Relaxed point defects in ZrCAlN (P3m1)

Each is one defect in a periodic cell, named by the atoms that it adds and removes. Nearby atoms may have rearranged, and its site needn't be the most stable one. Unless it was free, the lattice is the bulk crystal's, which may come from another functional.

One N vacancy (Al16C16N15Zr16, net moment 0.4 μB), relaxed in r2SCAN:
63
Lattice="1.6446 8.5458 -5.24 1.6446 8.5458 5.24 8.2232 -2.8486 5.24" pbc="T T T"
C 3.286 7.591 -3.791
Al 1.642 6.653 -2.932
Al 3.284 9.492 -2.837
N 3.289 3.799 -1.079
N 1.645 6.658 -1.079
N 4.929 6.659 -1.076
Zr 6.587 5.686 -0.05
Zr 1.654 2.836 -0.018
Zr 3.289 5.702 -0.038
Zr 5.003 8.508 0.029
Zr 3.291 11.473 0.029
C 6.577 1.903 1.445
C 1.642 4.742 1.446
C 4.936 4.744 1.445
C 8.222 4.747 1.442
C 3.289 7.592 1.429
C 6.566 7.605 1.443
C 9.861 7.596 1.449
C 4.941 10.449 1.434
C 8.236 10.447 1.443
C 3.291 13.279 1.443
C 6.587 13.303 1.443
C 3.287 1.898 1.452
Al 4.932 0.947 2.312
Al 3.286 3.797 2.312
Al 6.576 3.797 2.301
Al 1.65 6.628 2.308
Al 4.927 6.63 2.302
Al 8.227 6.641 2.308
Al 3.291 9.496 2.285
Al 6.594 9.512 2.313
Al 9.874 9.493 2.309
Al 4.956 12.349 2.313
Al 8.224 12.345 2.29
Al 6.579 15.199 2.309
N 8.224 0.948 4.148
N 4.933 6.648 4.148
N 8.221 12.342 4.142
N 6.581 -1.902 4.156
N 4.924 0.943 4.166
N 3.278 3.793 4.166
N 6.573 3.795 4.156
N 8.233 6.642 4.161
N 1.643 6.651 4.156
N 3.291 9.496 4.153
N 6.579 9.495 4.161
N 9.877 9.485 4.164
Zr 6.599 -0.005 5.201
Zr 4.926 2.844 5.202
Zr 8.216 2.83 5.188
Zr 3.295 5.717 5.201
Zr 6.559 5.701 5.188
Zr 8.227 8.544 5.202
Zr 1.661 8.555 5.221
Zr 4.928 8.561 5.222
Zr 6.579 11.395 5.21
Zr 9.863 11.407 5.19
Zr 9.799 5.657 5.271
C 8.241 4.758 6.677
C 6.573 7.597 6.686
C 9.864 7.598 6.669
Al 8.209 6.661 7.548
Al 9.85 9.498 7.542
